Relaxed structures: P63mc ZnS(10-10) [4H polytype] on P63cm YInO3(11-20)

3 cells of ZnS(10-10) on 1 of YInO3(11-20), with [1-210] along [1-100]; the film is strained by −1.3% and −4.5% in the plane and +2.7% along its normal. The learned potential PET-MAD placed the film on the substrate, for up to three pairs of terminations. DFT then relaxed up to 6 Å on each side of the interface, with the rest of the substrate held and the rest of the film rigid, and the same atoms of each slab alone.

The interface (36 In, 108 O, 72 S, 36 Y and 72 Zn atoms), relaxed in r2SCAN+rVV10:
324
Lattice="10.8692 0 0 0 12.2627 0 0 0 51.84" pbc="T T F"
O 0.003 7.452 6.68
O 3.496 11.364 6.824
O 7.379 11.364 6.826
O 3.74 7.335 6.861
O 7.136 7.335 6.861
In 3.625 9.353 6.939
In 7.252 9.353 6.941
In 0.004 9.472 6.936
O 0.003 11.475 6.972
Y 1.85 0.365 7.939
Y 9.022 0.365 7.939
O 1.821 2.717 7.858
O 9.054 2.717 7.859
O 5.437 3.824 7.891
Y 5.437 6.116 7.907
Y 1.78 6.651 7.943
Y 9.096 6.65 7.943
O 1.811 9.063 7.985
O 9.068 9.062 7.987
O 5.437 9.694 7.992
Y 5.437 12.053 7.991
O 0.003 5.353 8.656
O 3.848 1.115 8.808
O 7.023 1.116 8.807
In 0.002 3.209 8.754
In 3.622 3.263 8.761
In 7.251 3.264 8.761
O 3.39 5.392 8.939
O 7.483 5.391 8.939
O 0.002 1.055 9.075
O 5.436 7.247 9.796
O 2.003 11.483 9.884
O 8.869 11.484 9.883
In 5.436 9.348 10.047
In 1.818 9.414 10.037
In 9.053 9.413 10.037
O 1.633 7.303 10.067
O 9.24 7.302 10.068
O 5.437 11.43 10.175
O 3.622 2.941 10.95
O 7.247 2.941 10.95
O 0 3.621 10.94
Y 3.629 0.442 11
Y 7.241 0.442 10.999
Y 0.001 6.011 10.995
Y 3.612 6.46 10.997
Y 7.259 6.46 10.997
O 3.62 9.001 11.018
O 7.253 9 11.018
O 0.001 9.809 11.015
Y 0.001 12.229 11.003
O 5.435 5.332 11.855
O 1.661 1.151 11.951
O 9.208 1.151 11.951
In 1.812 3.252 12.038
In 5.435 3.252 12.038
In 9.057 3.252 12.038
O 1.97 5.332 12.13
O 8.899 5.332 12.13
O 5.435 1.151 12.212
O 0 7.282 12.91
O 3.464 11.463 12.992
O 7.405 11.463 12.992
In 0 9.383 13.084
In 3.623 9.383 13.084
In 7.246 9.383 13.084
O 3.774 7.282 13.171
O 7.096 7.282 13.171
O 0 11.463 13.268
Y 1.812 0.374 14.13
Y 9.058 0.374 14.13
O 1.812 2.905 14.13
O 9.058 2.905 14.13
O 5.435 3.648 14.13
Y 5.435 6.07 14.13
Y 1.812 6.505 14.13
Y 9.058 6.505 14.13
O 1.812 9.037 14.13
O 9.058 9.037 14.13
O 5.435 9.779 14.13
Y 5.435 12.201 14.13
O 0 5.332 14.992
O 3.774 1.151 15.089
O 7.096 1.151 15.089
In 0 3.252 15.176
In 3.623 3.252 15.176
In 7.246 3.252 15.176
O 0 1.151 15.35
O 3.464 5.332 15.268
O 7.405 5.332 15.268
O 5.435 7.282 16.048
O 1.97 11.463 16.13
O 8.899 11.463 16.13
In 1.812 9.383 16.222
In 5.435 9.383 16.222
In 9.057 9.383 16.222
O 1.661 7.282 16.309
O 9.208 7.282 16.309
O 5.435 11.463 16.405
Y 3.623 0.374 17.268
Y 7.246 0.374 17.268
O 3.623 2.905 17.268
O 7.246 2.905 17.268
O 0 3.648 17.268
Y 0 6.07 17.268
Y 3.623 6.505 17.268
Y 7.246 6.505 17.268
O 3.623 9.037 17.268
O 7.246 9.037 17.268
O 0 9.779 17.268
Y 0 12.201 17.268
O 5.435 5.332 18.13
O 1.661 1.151 18.227
O 9.208 1.151 18.227
In 1.812 3.252 18.314
In 5.435 3.252 18.313
In 9.057 3.252 18.314
O 1.97 5.332 18.405
O 8.899 5.332 18.405
O 5.435 1.151 18.487
O 0 7.282 19.185
O 3.464 11.463 19.268
O 7.405 11.463 19.268
O 3.772 7.294 19.426
O 7.097 7.294 19.426
In 0 9.383 19.36
In 3.623 9.383 19.359
In 7.246 9.383 19.359
O 0 11.449 19.482
Y 1.8 0.36 20.357
Y 9.069 0.36 20.357
O 1.808 2.889 20.423
O 9.061 2.889 20.423
O 5.435 3.557 20.42
Y 5.435 6.037 20.35
Y 1.828 6.541 20.36
Y 9.041 6.541 20.36
Y 5.435 12.165 20.363
O 1.809 9.078 20.463
O 9.06 9.079 20.463
O 5.435 9.732 20.454
O 0 5.304 21.241
O 3.47 5.264 21.31
O 7.399 5.264 21.31
O 3.752 1.071 21.365
O 7.117 1.071 21.365
O 0 1.101 21.48
In 0 3.222 21.517
In 3.626 3.174 21.499
In 7.243 3.174 21.499
O 5.434 7.31 22.424
O 1.844 11.53 22.392
O 9.025 11.53 22.392
O 1.784 7.338 22.598
O 9.085 7.338 22.598
In 1.808 9.431 22.627
In 5.434 9.383 22.632
In 9.061 9.431 22.627
O 5.435 11.496 22.553
Y 0 0.126 23.45
Y 3.635 0.161 23.444
Y 7.235 0.162 23.444
Y 0 6.037 23.366
Y 3.597 6.079 23.352
Y 7.271 6.079 23.352
O 3.608 2.549 23.572
O 7.262 2.549 23.572
O 0 2.586 23.602
O 5.435 4.824 23.651
O 3.616 9.767 23.735
O 7.253 9.767 23.735
O 0 9.869 23.738
O 1.816 4.84 23.792
O 9.053 4.84 23.792
In 1.809 2.958 24.644
In 5.435 2.983 24.6
In 9.06 2.959 24.644
O 1.806 0.788 24.894
O 5.435 0.836 24.909
O 9.063 0.788 24.894
Zn 0.001 9.347 25.64
Zn 3.623 9.325 25.647
Zn 7.248 9.325 25.647
S 0.002 7.079 25.874
S 3.634 7.056 25.887
S 7.239 7.056 25.887
Zn 1.813 0.213 26.746
Zn 5.435 0.229 26.747
Zn 9.057 0.213 26.746
S 1.815 10.167 26.796
S 5.436 10.177 26.786
S 9.056 10.167 26.796
S 5.436 3.924 26.941
Zn 1.809 6.25 26.949
Zn 9.064 6.25 26.949
S 1.81 3.921 26.971
S 9.062 3.921 26.971
Zn 5.436 6.249 26.981
S 0.001 0.864 28.041
S 3.622 0.87 28.042
S 7.248 0.87 28.042
Zn 3.629 3.141 28.147
Zn 7.243 3.141 28.147
Zn 0.002 3.134 28.16
Zn 1.813 9.381 28.999
Zn 5.436 9.391 28.991
Zn 9.06 9.381 28.999
S 1.814 7.066 29.1
S 5.437 7.075 29.116
S 9.061 7.066 29.1
Zn 0.001 0.128 30.248
Zn 3.624 0.13 30.248
Zn 7.248 0.13 30.248
S 0.002 10.1 30.242
S 3.625 10.102 30.241
S 7.248 10.102 30.24
S 0.002 4.002 30.273
S 3.627 4 30.267
S 7.247 4 30.267
Zn 0.003 6.306 30.256
Zn 3.622 6.304 30.258
Zn 7.252 6.304 30.258
Zn 1.814 3.211 31.423
Zn 5.437 3.211 31.423
Zn 9.06 3.211 31.423
S 1.812 0.909 31.451
S 5.436 0.909 31.451
S 9.059 0.909 31.451
S 0.003 7.041 32.43
S 3.626 7.041 32.43
S 7.249 7.041 32.43
Zn 0.003 9.344 32.458
Zn 3.626 9.344 32.458
Zn 7.249 9.344 32.458
Zn 1.813 0.149 33.635
Zn 5.436 0.149 33.635
Zn 9.059 0.149 33.635
S 1.815 3.978 33.612
S 5.438 3.978 33.612
S 9.061 3.978 33.612
Zn 1.814 6.28 33.62
Zn 5.437 6.28 33.62
Zn 9.06 6.28 33.62
S 1.814 10.111 33.645
S 5.437 10.111 33.645
S 9.06 10.111 33.645
S 0.001 0.909 34.826
S 3.624 0.909 34.826
S 7.247 0.909 34.826
Zn 0.003 3.211 34.798
Zn 3.625 3.211 34.798
Zn 7.249 3.211 34.798
S 1.815 7.041 35.805
S 5.438 7.041 35.805
S 9.061 7.041 35.805
Zn 1.814 9.344 35.833
Zn 5.437 9.344 35.833
Zn 9.06 9.344 35.833
Zn 0.001 0.149 37.01
Zn 3.624 0.149 37.01
Zn 7.247 0.149 37.01
S 0.003 3.978 36.987
S 3.626 3.978 36.987
S 7.249 3.978 36.987
Zn 0.003 6.28 36.995
Zn 3.626 6.28 36.995
Zn 7.249 6.28 36.995
S 0.003 10.111 37.02
S 3.626 10.111 37.02
S 7.249 10.111 37.02
S 1.812 0.909 38.201
S 5.436 0.909 38.201
S 9.059 0.909 38.201
Zn 1.814 3.211 38.173
Zn 5.437 3.211 38.173
Zn 9.06 3.211 38.173
S 0.003 7.041 39.18
S 3.626 7.041 39.18
S 7.249 7.041 39.18
Zn 0.003 9.344 39.208
Zn 3.626 9.344 39.208
Zn 7.249 9.344 39.208
Zn 1.815 6.242 40.297
Zn 5.438 6.242 40.297
Zn 9.061 6.242 40.297
Zn 1.813 0.15 40.406
Zn 5.436 0.15 40.406
Zn 9.059 0.15 40.406
S 1.815 3.947 40.384
S 5.438 3.947 40.384
S 9.061 3.947 40.384
S 1.814 10.107 40.374
S 5.437 10.107 40.374
S 9.06 10.107 40.374
Zn 0.003 3.071 41.5
Zn 3.626 3.071 41.5
Zn 7.249 3.071 41.5
S 0.001 0.811 41.682
S 3.624 0.811 41.682
S 7.247 0.811 41.682
S 1.813 7.116 42.467
S 5.436 7.116 42.467
S 9.059 7.116 42.467
Zn 1.814 9.582 42.634
Zn 5.437 9.582 42.634
Zn 9.06 9.582 42.634
Zn 0 6.073 43.154
Zn 3.623 6.073 43.154
Zn 7.246 6.073 43.154
S 0.003 3.938 43.77
S 3.626 3.938 43.77
S 7.249 3.938 43.77
S 0.002 9.924 43.893
S 3.625 9.924 43.893
S 7.248 9.924 43.893
Zn 0.003 12.18 44.009
Zn 3.626 12.18 44.009
Zn 7.249 12.18 44.009
Zn 1.814 2.733 44.409
Zn 5.437 2.733 44.409
Zn 9.06 2.733 44.409
S 1.814 0.733 45.169
S 5.437 0.733 45.169
S 9.06 0.733 45.169

The strained slab of P63mc ZnS(10-10) [4H polytype] alone (72 S and 72 Zn atoms), relaxed in r2SCAN+rVV10:
144
Lattice="10.8692 0 0 0 12.2627 0 0 0 33.6" pbc="T T F"
S 0.002 6.867 6.925
S 3.625 6.867 6.925
S 7.248 6.867 6.925
Zn 0.003 8.862 7.712
Zn 3.626 8.862 7.711
Zn 7.249 8.862 7.712
Zn 1.813 6.05 8.086
Zn 5.436 6.05 8.085
Zn 9.059 6.05 8.085
S 1.814 3.795 8.215
S 5.437 3.795 8.215
S 9.06 3.795 8.215
S 1.815 10.063 8.353
S 5.438 10.064 8.353
S 9.061 10.064 8.353
Zn 1.813 12.205 8.944
Zn 5.436 12.205 8.944
Zn 9.059 12.205 8.944
Zn 0.003 3.45 9.478
Zn 3.626 3.45 9.478
Zn 7.249 3.45 9.478
S 0.002 0.986 9.637
S 3.625 0.986 9.637
S 7.248 0.986 9.637
S 1.816 6.951 10.43
S 5.439 6.951 10.43
S 9.062 6.951 10.43
Zn 1.816 9.202 10.629
Zn 5.439 9.202 10.629
Zn 9.062 9.202 10.629
S 0.005 3.977 11.746
S 3.628 3.977 11.745
S 7.251 3.977 11.746
Zn 0.004 6.278 11.698
Zn 3.627 6.278 11.699
Zn 7.25 6.278 11.699
S 0.004 10.087 11.737
S 3.627 10.087 11.737
S 7.25 10.087 11.737
Zn 0.004 0.126 11.805
Zn 3.627 0.126 11.805
Zn 7.25 0.126 11.805
S 1.816 0.91 12.937
S 5.439 0.91 12.937
S 9.062 0.91 12.937
Zn 1.817 3.213 12.908
Zn 5.44 3.213 12.908
Zn 9.063 3.213 12.908
S 0.006 7.042 13.915
S 3.629 7.042 13.915
S 7.253 7.042 13.915
Zn 0.006 9.345 13.943
Zn 3.629 9.345 13.943
Zn 7.252 9.345 13.943
Zn 1.816 0.151 15.12
Zn 5.439 0.151 15.12
Zn 9.062 0.151 15.12
S 1.818 3.98 15.097
S 5.441 3.98 15.097
S 9.064 3.98 15.097
Zn 1.817 6.282 15.105
Zn 5.441 6.282 15.105
Zn 9.064 6.282 15.105
S 1.818 10.112 15.13
S 5.441 10.112 15.13
S 9.064 10.112 15.13
S 0.004 0.91 16.312
S 3.627 0.91 16.312
S 7.25 0.91 16.312
Zn 0.006 3.213 16.283
Zn 3.629 3.213 16.283
Zn 7.252 3.213 16.283
S 1.818 7.042 17.29
S 5.441 7.042 17.29
S 9.064 7.042 17.29
Zn 1.817 9.345 17.318
Zn 5.44 9.345 17.318
Zn 9.063 9.345 17.318
Zn 0.004 0.151 18.495
Zn 3.627 0.151 18.495
Zn 7.25 0.151 18.495
S 0.006 3.98 18.472
S 3.629 3.98 18.472
S 7.252 3.98 18.472
Zn 0.006 6.282 18.48
Zn 3.629 6.282 18.48
Zn 7.252 6.282 18.48
S 0.006 10.112 18.505
S 3.629 10.112 18.505
S 7.252 10.112 18.505
S 1.816 0.91 19.687
S 5.439 0.91 19.687
S 9.062 0.91 19.687
Zn 1.817 3.213 19.658
Zn 5.44 3.213 19.658
Zn 9.063 3.213 19.658
S 0.006 7.042 20.665
S 3.629 7.042 20.665
S 7.253 7.042 20.665
Zn 0.006 9.345 20.693
Zn 3.629 9.345 20.693
Zn 7.252 9.345 20.693
Zn 1.818 6.244 21.782
Zn 5.441 6.244 21.782
Zn 9.064 6.244 21.782
Zn 1.816 0.151 21.891
Zn 5.439 0.151 21.891
Zn 9.062 0.151 21.891
S 1.818 3.949 21.87
S 5.441 3.949 21.87
S 9.064 3.949 21.87
S 1.817 10.108 21.859
S 5.44 10.108 21.859
S 9.063 10.108 21.859
Zn 0.006 3.072 22.985
Zn 3.629 3.072 22.985
Zn 7.252 3.072 22.985
S 0.004 0.812 23.168
S 3.627 0.812 23.168
S 7.25 0.812 23.168
S 1.816 7.117 23.952
S 5.439 7.117 23.952
S 9.062 7.117 23.952
Zn 1.817 9.584 24.119
Zn 5.44 9.584 24.119
Zn 9.063 9.584 24.119
Zn 0.004 6.074 24.639
Zn 3.627 6.074 24.639
Zn 7.25 6.074 24.639
S 0.006 3.939 25.255
S 3.629 3.939 25.255
S 7.252 3.939 25.255
S 0.005 9.925 25.378
S 3.628 9.925 25.378
S 7.251 9.925 25.378
Zn 0.006 12.181 25.494
Zn 3.629 12.181 25.494
Zn 7.252 12.181 25.494
Zn 1.817 2.735 25.894
Zn 5.441 2.735 25.894
Zn 9.064 2.735 25.894
S 1.817 0.734 26.654
S 5.44 0.734 26.654
S 9.063 0.734 26.654
